Relaxed structures: Fm-3m ErAs(100) on Cmc21 Cs2S3(110)

10 cells of ErAs(100) on 3 of Cs2S3(110), with [011] along [001]; the film is strained by −1.1% and −1.6% in the plane and +0.6% along its normal. The learned potential PET-MAD placed the film on the substrate, for up to three pairs of terminations. DFT then relaxed up to 6 Å on each side of the interface, with the rest of the substrate held and the rest of the film rigid, and the same atoms of each slab alone.

The interface (50 As, 36 Cs, 50 Er and 54 S atoms), relaxed in r2SCAN+rVV10:
190
Lattice="0 7.9851 0 -20.0572 0 0 0 0 46.08" pbc="T T F"
S -16.403 6.792 6.917
S -9.717 6.792 6.917
S -3.032 6.792 6.917
Cs -19.731 7.778 6.874
Cs -13.045 7.778 6.874
Cs -6.359 7.778 6.874
S -17.557 5.604 8.164
S -10.871 5.604 8.164
S -4.185 5.604 8.164
Cs -16.593 1.892 8.729
Cs -9.907 1.892 8.729
Cs -3.222 1.892 8.729
S -19.934 2.611 9.12
S -13.249 2.611 9.12
S -6.563 2.611 9.12
S -18.091 6.726 9.838
S -11.406 6.726 9.838
S -4.72 6.726 9.838
Cs -14.737 5.738 9.994
Cs -8.052 5.738 9.994
Cs -1.366 5.738 9.994
S -13.865 1.475 10.757
S -7.179 1.475 10.757
S -0.494 1.475 10.757
S -15.207 2.646 11.851
S -8.521 2.646 11.851
S -1.835 2.646 11.851
Cs -18.549 3.948 12.149
Cs -11.863 3.948 12.149
Cs -5.177 3.948 12.149
Cs -17.337 7.94 12.998
Cs -10.652 7.94 12.998
Cs -3.966 7.94 12.998
S -13.994 6.638 13.296
S -7.308 6.638 13.296
S -0.622 6.638 13.296
S -15.323 5.485 14.409
S -8.637 5.485 14.409
S -1.951 5.485 14.409
Cs -14.368 1.725 15.077
Cs -7.682 1.725 15.077
Cs -0.997 1.725 15.077
S -17.686 2.646 15.392
S -11.001 2.646 15.392
S -4.315 2.646 15.392
S -15.914 6.638 16.038
S -9.228 6.638 16.038
S -2.543 6.638 16.038
Cs -19.232 5.717 16.353
Cs -12.547 5.717 16.353
Cs -5.861 5.717 16.353
S -18.278 1.493 17.021
S -11.592 1.493 17.021
S -4.906 1.493 17.021
S -19.607 2.646 18.134
S -12.921 2.646 18.134
S -6.235 2.646 18.134
Cs -16.263 3.948 18.432
Cs -9.577 3.948 18.432
Cs -2.892 3.948 18.432
Cs -15.052 7.94 19.281
Cs -8.366 7.94 19.281
Cs -1.68 7.94 19.281
S -18.336 6.588 19.741
S -11.639 6.573 19.737
S -4.889 6.603 19.689
S -6.38 5.524 20.677
S -19.777 5.484 20.778
S -13.074 5.465 20.778
Cs -12.183 1.641 21.398
Cs -18.887 1.713 21.449
Cs -5.585 1.711 21.383
S -9.016 2.705 21.524
S -15.608 2.688 21.582
S -2.325 2.601 21.724
S -7.154 6.791 22.144
S -13.81 6.686 22.305
S -0.461 6.712 22.294
Cs -17.133 5.982 23.033
Cs -3.787 5.989 22.998
Cs -10.432 5.997 23.059
S -9.162 1.484 23.205
S -15.957 1.514 23.261
S -2.753 1.484 23.427
Cs -7.089 4.039 23.942
Cs -13.638 3.781 24.125
Cs -0.491 3.881 24.21
S -4.218 2.561 24.49
S -17.109 2.706 24.575
S -10.012 2.661 24.777
As -14.711 0.183 27.334
As -6.699 0.169 27.311
Er -16.726 2.185 27.294
Er -8.764 2.167 27.312
Er -4.629 2.17 27.263
As -10.728 0.128 27.438
As -18.733 0.166 27.389
As -2.655 0.16 27.37
As -18.736 4.196 27.388
As -14.7 4.192 27.449
As -10.747 4.22 27.407
As -6.685 4.178 27.387
As -2.626 4.211 27.419
Er -12.692 2.159 27.605
Er -0.668 2.156 27.637
Er -16.718 6.18 27.604
Er -12.727 6.188 27.649
Er -8.695 6.18 27.617
Er -4.682 6.176 27.602
Er -0.664 6.192 27.652
Er -18.71 0.194 30.326
Er -14.73 0.198 30.323
Er -10.689 0.184 30.332
Er -6.691 0.213 30.281
Er -2.701 0.191 30.325
As -16.722 2.18 30.307
As -8.704 2.18 30.289
As -4.682 2.177 30.287
Er -6.689 4.142 30.302
Er -18.711 4.163 30.33
Er -14.726 4.16 30.336
Er -10.691 4.166 30.331
Er -2.695 4.168 30.325
As -12.707 2.174 30.36
As -0.675 2.177 30.371
As -16.719 6.172 30.359
As -12.717 6.173 30.395
As -8.684 6.167 30.369
As -4.696 6.173 30.358
As -0.671 6.175 30.396
As -18.726 0.183 33.209
As -14.715 0.183 33.209
As -10.704 0.183 33.209
As -6.692 0.183 33.209
As -2.681 0.183 33.209
Er -16.721 2.179 33.209
Er -12.709 2.179 33.209
Er -8.698 2.179 33.209
Er -4.686 2.179 33.209
Er -0.675 2.179 33.209
As -18.726 4.175 33.209
As -14.715 4.175 33.209
As -10.704 4.175 33.209
As -6.692 4.175 33.209
As -2.681 4.175 33.209
Er -16.721 6.172 33.209
Er -12.709 6.172 33.209
Er -8.698 6.172 33.209
Er -4.686 6.172 33.209
Er -0.675 6.172 33.209
Er -18.726 0.185 36.136
Er -14.714 0.185 36.136
Er -10.703 0.185 36.136
Er -6.692 0.185 36.136
Er -2.68 0.185 36.136
As -16.723 2.181 36.106
As -12.712 2.181 36.106
As -8.7 2.181 36.106
As -4.689 2.181 36.106
As -0.677 2.181 36.106
Er -18.726 4.178 36.136
Er -14.714 4.178 36.136
Er -10.703 4.178 36.136
Er -6.692 4.178 36.136
Er -2.68 4.178 36.136
As -16.723 6.174 36.106
As -12.712 6.174 36.106
As -8.7 6.174 36.106
As -4.689 6.174 36.106
As -0.677 6.174 36.106
Er -16.723 2.184 38.95
Er -12.711 2.184 38.95
Er -8.7 2.184 38.95
Er -4.688 2.184 38.95
Er -0.677 2.184 38.95
Er -16.723 6.176 38.95
Er -12.711 6.176 38.95
Er -8.7 6.176 38.95
Er -4.688 6.176 38.95
Er -0.677 6.176 38.95
As -18.727 0.187 39.106
As -14.716 0.187 39.106
As -10.704 0.187 39.106
As -6.693 0.187 39.106
As -2.681 0.187 39.106
As -18.727 4.179 39.106
As -14.716 4.179 39.106
As -10.704 4.179 39.106
As -6.693 4.179 39.106
As -2.681 4.179 39.106

The strained slab of Fm-3m ErAs(100) alone (50 As and 50 Er atoms), relaxed in r2SCAN+rVV10:
100
Lattice="0 7.9851 0 -20.0572 0 0 0 0 25.6" pbc="T T F"
As -18.738 0.17 6.983
As -14.727 0.17 6.983
As -10.716 0.17 6.983
As -6.704 0.17 6.983
As -2.693 0.17 6.983
As -18.738 4.162 6.983
As -14.727 4.162 6.983
As -10.716 4.162 6.983
As -6.704 4.162 6.983
As -2.693 4.162 6.983
Er -16.733 2.166 7.152
Er -12.721 2.166 7.152
Er -8.71 2.166 7.152
Er -4.699 2.166 7.152
Er -0.687 2.166 7.152
Er -16.733 6.159 7.152
Er -12.721 6.159 7.152
Er -8.71 6.159 7.152
Er -4.699 6.159 7.152
Er -0.687 6.159 7.152
Er -18.738 0.169 9.911
Er -14.727 0.169 9.911
Er -10.716 0.169 9.911
Er -6.704 0.169 9.911
Er -2.693 0.169 9.911
As -16.733 2.166 9.943
As -12.721 2.166 9.943
As -8.71 2.166 9.943
As -4.698 2.166 9.943
As -0.687 2.166 9.943
Er -18.738 4.162 9.911
Er -14.727 4.162 9.911
Er -10.716 4.162 9.911
Er -6.704 4.162 9.911
Er -2.693 4.162 9.911
As -16.733 6.158 9.943
As -12.721 6.158 9.943
As -8.71 6.158 9.943
As -4.698 6.158 9.943
As -0.687 6.158 9.943
As -18.738 0.169 12.801
As -14.727 0.169 12.801
As -10.715 0.169 12.801
As -6.704 0.169 12.801
As -2.692 0.169 12.801
Er -16.733 2.165 12.801
Er -12.721 2.165 12.801
Er -8.71 2.165 12.801
Er -4.698 2.165 12.801
Er -0.687 2.165 12.801
As -18.738 4.162 12.801
As -14.727 4.162 12.801
As -10.715 4.162 12.801
As -6.704 4.162 12.801
As -2.692 4.162 12.801
Er -16.733 6.158 12.801
Er -12.721 6.158 12.801
Er -8.71 6.158 12.801
Er -4.698 6.158 12.801
Er -0.687 6.158 12.801
Er -18.738 0.172 15.728
Er -14.726 0.172 15.728
Er -10.715 0.172 15.728
Er -6.703 0.172 15.728
Er -2.692 0.172 15.728
As -16.735 2.167 15.698
As -12.723 2.167 15.698
As -8.712 2.167 15.698
As -4.7 2.167 15.698
As -0.689 2.167 15.698
Er -18.738 4.164 15.728
Er -14.726 4.164 15.728
Er -10.715 4.164 15.728
Er -6.703 4.164 15.728
Er -2.692 4.164 15.728
As -16.735 6.16 15.698
As -12.723 6.16 15.698
As -8.712 6.16 15.698
As -4.7 6.16 15.698
As -0.689 6.16 15.698
Er -16.734 2.17 18.542
Er -12.723 2.17 18.542
Er -8.711 2.17 18.542
Er -4.7 2.17 18.542
Er -0.689 2.17 18.542
Er -16.734 6.163 18.542
Er -12.723 6.163 18.542
Er -8.711 6.163 18.542
Er -4.7 6.163 18.542
Er -0.689 6.163 18.542
As -18.739 0.173 18.698
As -14.727 0.173 18.698
As -10.716 0.173 18.698
As -6.705 0.173 18.698
As -2.693 0.173 18.698
As -18.739 4.166 18.698
As -14.727 4.166 18.698
As -10.716 4.166 18.698
As -6.705 4.166 18.698
As -2.693 4.166 18.698
